Relaxed crystal structures

Li4SrSb2 (R-3m), relaxed in r2SCAN+rVV10:
{"group": "R-3m", "cell": {"a": 4.698, "c": 25.251}, "sites": [["Li", "6c", 0, 0, 0.1365], ["Li", "6c", 0, 0, 0.4287], ["Sr", "3a", 0, 0, 0], ["Sb", "6c", 0, 0, 0.2481]]}

SrSbS2F (P21/m), relaxed in r2SCAN+rVV10:
{"group": "P2_1/m", "cell": {"a": 4.146, "b": 3.969, "c": 13.313, "beta": 95.39}, "sites": [["Sr", "2e", 0.2853, 0.25, 0.108], ["F", "2e", 0.7524, 0.25, 0.0011], ["Sb", "2e", 0.1998, 0.25, 0.6273], ["S", "2e", 0.4081, 0.25, 0.3764], ["S", "2e", 0.1891, 0.25, 0.8055]]}

SrSbSe2F (P21/c), relaxed in r2SCAN+rVV10:
{"group": "P2_1/c", "cell": {"a": 14.262, "b": 5.903, "c": 5.91, "beta": 90.05}, "sites": [["Sr", "4e", 0.097, 0.0004, 0.249], ["Sb", "4e", 0.3619, 0.0222, 0.7661], ["Se", "4e", 0.1851, 0.0023, 0.7494], ["Se", "4e", 0.3841, 0.0332, 0.2109], ["F", "4e", 0.0009, 0.749, 0.9999]]}

SrSbBr2F5 (P-1), relaxed in r2SCAN+rVV10:
{"group": "P-1", "cell": {"a": 8.19, "b": 8.345, "c": 10.801, "alpha": 94.75, "beta": 91.33, "gamma": 90.8}, "sites": [["Sr", "2i", -0.0008, 0.2384, 0.0003], ["Sr", "2i", 0.4994, 0.2616, -0.0042], ["Sb", "2i", 0.2584, 0.0247, 0.2023], ["Sb", "2i", 0.7573, 0.521, 0.2068], ["F", "2i", 0.2193, 1.0016, 1.0152], ["F", "2i", 0.7116, 0.5022, 1.0189], ["F", "2i", 0.49, 0.016, 0.1291], ["F", "2i", 0.2552, 0.2554, 0.1431], ["F", "2i", 0.0108, 0.0195, 0.1701], ["F", "2i", 0.2529, 0.7795, 0.1481], ["F", "2i", -0.0135, 0.513, 0.1281], ["F", "2i", 0.7582, 0.7524, 0.1505], ["F", "2i", 0.5099, 0.5228, 0.1786], ["F", "2i", 0.7505, 0.2784, 0.1478], ["Br", "2i", 0.074, 0.122, 0.5031], ["Br", "2i", 0.5756, 0.123, 0.5091], ["Br", "2i", 0.3357, 0.3746, 0.4458], ["Br", "2i", 0.8251, 0.3947, 0.5634]]}

Sr2Sb2O2Se3 (C2/m), relaxed in r2SCAN+rVV10:
{"group": "C2/m", "cell": {"a": 13.259, "b": 4.017, "c": 9.445, "beta": 123.05}, "sites": [["Sr", "4i", 0.102, 0, 0.3946], ["Sb", "4i", 0.3081, 0, 0.8581], ["O", "4i", 0.3135, 0, 0.6551], ["Se", "2a", 0, 0, 0], ["Se", "4i", 0.3699, 0, 0.2953]]}

Sr2Sb2O2S3 (C2/m), relaxed in r2SCAN+rVV10:
{"group": "C2/m", "cell": {"a": 12.895, "b": 3.888, "c": 9.373, "beta": 124.28}, "sites": [["Sr", "4i", 0.0932, 0, 0.3886], ["Sb", "4i", 0.3076, 0, 0.8602], ["O", "4i", 0.3148, 0, 0.6584], ["S", "2a", 0, 0, 0], ["S", "4i", 0.3671, 0, 0.298]]}

Sr2Sb2O2S3 (C2/c), relaxed in r2SCAN+rVV10:
{"group": "C2/c", "cell": {"a": 15.606, "b": 3.988, "c": 12.869, "beta": 98.4}, "sites": [["Sr", "8f", 0.1946, 0.2437, 0.3494], ["Sb", "8f", 0.0699, 0.2218, 0.6288], ["O", "8f", 0.1703, 0.2612, 0.7375], ["S", "4e", 0, 0.2062, 0.25], ["S", "8f", 0.151, 0.1949, 0.0331]]}

SrSb2O2S2 (C2/m), relaxed in r2SCAN+rVV10:
{"group": "C2/m", "cell": {"a": 19.22, "b": 3.82, "c": 4.186, "beta": 96.63}, "sites": [["Sr", "2a", 0, 0, 0], ["O", "4i", 0.5612, 0, 0.2969], ["Sb", "4i", 0.6608, 0, 0.3129], ["S", "4i", 0.1609, 0, 0.9034]]}

SrSb2O2S2 (P-1), relaxed in r2SCAN+rVV10:
{"group": "P-1", "cell": {"a": 3.982, "b": 7.534, "c": 9.855, "alpha": 97.89, "beta": 99.08, "gamma": 90.17}, "sites": [["Sr", "2i", 0.2456, 0.2442, 0.4715], ["Sb", "2i", 0.3239, 0.0571, 0.8093], ["Sb", "2i", 0.3257, 0.5566, 0.8087], ["O", "2i", 0.2961, 0.9708, 0.6166], ["O", "2i", 0.2977, 0.5706, 0.6159], ["S", "2i", 0.0859, 0.1881, 0.1423], ["S", "2i", 0.1226, 0.7056, 0.2522]]}

BaSrSbO4 (P1), relaxed in r2SCAN+rVV10:
{"group": "P1", "cell": {"a": 5.979, "b": 5.905, "c": 7.236, "alpha": 90.3, "beta": 115.12, "gamma": 89.51}, "sites": [["Sb", "1a", 0, 0, 0], ["Sb", "1a", 0.5021, 0.4951, -0.0001], ["O", "1a", 0.2325, 0.236, 0.9935], ["O", "1a", 0.7452, 0.2436, 0.9554], ["O", "1a", 0.7709, 0.7624, 0.0146], ["O", "1a", 0.2501, 0.7586, 0.0425], ["O", "1a", 0.1251, 0.0497, 0.3008], ["O", "1a", 0.8631, 0.9588, 0.6955], ["O", "1a", 0.6985, 0.4698, 0.3062], ["O", "1a", 0.3937, 0.5726, 0.5958], ["Ba", "1a", 0.6524, 0.9988, 0.298], ["Ba", "1a", 0.3491, -0.0204, 0.6898], ["Sr", "1a", 0.1245, 0.4877, 0.2656], ["Sr", "1a", 0.8174, 0.5145, 0.694]]}

SrSbIF5 (P21/c), relaxed in r2SCAN+rVV10:
{"group": "P2_1/c", "cell": {"a": 13.087, "b": 10.885, "c": 8.775, "beta": 85.97}, "sites": [["Sr", "4e", 0.166, -0.005, -0.0079], ["Sr", "4e", 0.166, -0.0045, 0.4921], ["Sb", "4e", 0.0403, 0.2498, 0.2022], ["Sb", "4e", 0.2996, 0.7498, 0.1597], ["F", "4e", 0.1462, 0.2505, 0.0266], ["F", "4e", 0.1433, 0.1119, 0.2535], ["F", "4e", 0.1419, 0.1115, 0.7541], ["F", "4e", 0.9951, 0.1101, 0.0541], ["F", "4e", 0.9944, 0.1104, 0.5545], ["F", "4e", 0.1861, 0.7524, 0.0177], ["F", "4e", 0.1955, 0.8843, 0.2463], ["F", "4e", 0.193, 0.8836, 0.7441], ["F", "4e", 0.3363, 0.8958, 0.0132], ["F", "4e", 0.3342, 0.8926, 0.5041], ["I", "4e", 0.4263, 0.4271, 0.2633], ["I", "4e", 0.4199, 0.2475, 0.5183]]}

Sr2Sb2O2Se3 (C2/c), relaxed in r2SCAN+rVV10:
{"group": "C2/c", "cell": {"a": 16.053, "b": 4.078, "c": 13.281, "beta": 100.54}, "sites": [["Sr", "8f", 0.1976, 0.231, 0.3438], ["Sb", "8f", 0.0707, 0.2456, 0.6298], ["O", "8f", 0.172, 0.2718, 0.7373], ["Se", "4e", 0, 0.2035, 0.25], ["Se", "8f", 0.149, 0.1946, 0.0296]]}
